Relaxed surfaces of TiNi15H16Cu14 (P4)

Miller indices refer to the conventional cell with roughly a = 5.7 Å, c = 11.2 Å. A slab's termination, or an adsorbate's site, needn't be the most stable one. Unless it was free, the lattice is the bulk crystal's, which may come from another functional.

A (001) slab with CO added as an adsorbate (CCu14H16Ni15OTi), relaxed in RPBE with the first 26 atoms held:
48
Lattice="5.8901 0 0 0 5.8901 0 0 0 24.1285" pbc="T T F"
H 0 0 5.999
H 3.558 1.162 6.018
H 1.162 2.333 6.018
H 4.728 3.558 6.018
H 2.333 4.728 6.018
Ni 1.762 0.571 6.304
Ni 5.319 1.762 6.304
Ni 2.945 2.945 6.346
Ni 0.571 4.128 6.304
Ni 4.128 5.319 6.304
Cu 0 0 8.13
Cu 3.559 1.139 8.117
Cu 1.139 2.331 8.117
H 2.945 2.945 8.138
Cu 4.751 3.559 8.117
Cu 2.331 4.751 8.117
Cu 1.778 0.59 9.917
Cu 5.3 1.778 9.917
Ni 2.945 2.945 9.874
Cu 0.59 4.112 9.917
Cu 4.112 5.3 9.917
Cu 0 0 11.655
Cu 3.53 1.201 11.686
Cu 1.201 2.36 11.686
Cu 4.689 3.53 11.686
Cu 2.36 4.689 11.686
H 0 0 13.549
Ni 1.735 0.584 13.571
Ni 5.3 1.744 13.585
H 1.149 2.349 13.636
Ni 2.945 2.945 13.574
H 4.741 3.541 13.636
Ni 0.59 4.146 13.585
Ni 4.155 5.307 13.571
H 3.545 1.181 13.688
H 2.345 4.71 13.688
Ni 3.403 1.201 15.437
Ni 2.487 4.689 15.437
Ni 1.12 2.401 15.515
H 2.945 2.945 15.526
Ni 4.77 3.489 15.515
Ti 0 0 15.601
H 1.855 1.133 16.185
H 4.035 4.757 16.185
H 4.472 0.89 16.557
H 1.418 5 16.557
C 0 2.945 16.955
O 0 2.945 18.132

A (001) slab with CO added as an adsorbate (CCu14H16Ni15OTi), relaxed in RPBE with the first 30 atoms held:
48
Lattice="5.8901 0 0 0 5.8901 0 0 0 24.1285" pbc="T T F"
H 1.857 0.886 5.563
H 5.004 1.857 5.563
H 0.886 4.033 5.563
H 4.033 5.004 5.563
Ti 0 0 6.117
H 2.945 2.945 6.075
Ni 3.531 1.18 6.154
Ni 1.18 2.359 6.154
Ni 4.71 3.531 6.154
Ni 2.359 4.71 6.154
H 3.541 1.163 7.919
H 1.163 2.349 7.919
H 4.727 3.541 7.919
H 2.349 4.727 7.919
Ni 1.751 0.581 8.049
Ni 5.309 1.751 8.049
Ni 0.581 4.139 8.049
Ni 4.139 5.309 8.049
H 0 0 8.13
Ni 2.945 2.945 8.083
Cu 3.53 1.201 9.942
Cu 1.201 2.36 9.942
Cu 4.689 3.53 9.942
Cu 2.36 4.689 9.942
Cu 0 0 9.974
Cu 1.778 0.59 11.712
Cu 5.3 1.778 11.712
Cu 0.59 4.112 11.712
Cu 4.112 5.3 11.712
Ni 2.945 2.945 11.755
Cu 5.886 0.015 13.509
Cu 3.592 1.151 13.524
Cu 1.114 2.318 13.528
H 2.952 2.93 13.467
Cu 4.758 3.531 13.525
Cu 2.336 4.751 13.48
Ni 1.81 0.552 15.3
Ni 2.913 2.961 15.26
Ni 0.592 4.158 15.301
Ni 4.122 5.28 15.299
H 3.455 1.079 15.502
H 1.276 2.352 15.526
H 4.71 3.667 15.521
H 0.073 5.798 15.541
Ni 5.369 1.745 15.607
H 2.35 4.714 15.638
C 5.275 1.768 17.399
O 5.227 1.78 18.552

A (001) slab with CO added as an adsorbate (CCu14H16Ni15OTi), relaxed in RPBE with the first 26 atoms held:
48
Lattice="5.8901 0 0 0 5.8901 0 0 0 24.1285" pbc="T T F"
H 0 0 5.999
H 3.558 1.162 6.018
H 1.162 2.333 6.018
H 4.728 3.558 6.018
H 2.333 4.728 6.018
Ni 1.762 0.571 6.304
Ni 5.319 1.762 6.304
Ni 2.945 2.945 6.346
Ni 0.571 4.128 6.304
Ni 4.128 5.319 6.304
Cu 0 0 8.13
Cu 3.559 1.139 8.117
Cu 1.139 2.331 8.117
H 2.945 2.945 8.138
Cu 4.751 3.559 8.117
Cu 2.331 4.751 8.117
Cu 1.778 0.59 9.917
Cu 5.3 1.778 9.917
Ni 2.945 2.945 9.874
Cu 0.59 4.112 9.917
Cu 4.112 5.3 9.917
Cu 0 0 11.655
Cu 3.53 1.201 11.686
Cu 1.201 2.36 11.686
Cu 4.689 3.53 11.686
Cu 2.36 4.689 11.686
H 0.019 0.017 13.515
Ni 2.902 2.94 13.546
Ni 4.168 5.311 13.54
Ni 1.746 0.597 13.633
H 3.542 1.199 13.637
Ni 5.344 1.765 13.589
Ni 0.574 4.123 13.603
H 2.346 4.687 13.637
H 1.162 2.348 13.701
H 4.762 3.544 13.687
Ni 3.568 1.185 15.398
Ni 4.655 3.502 15.434
Ni 2.423 4.725 15.426
H 2.016 0.433 15.468
H 2.93 3.013 15.471
Ti 5.812 5.85 15.53
Ni 1.157 2.475 15.763
H 4.797 1.889 16.149
H 1.064 4.207 16.195
H 4.066 4.879 16.177
C 1.122 1.883 17.432
O 1.153 1.641 18.567
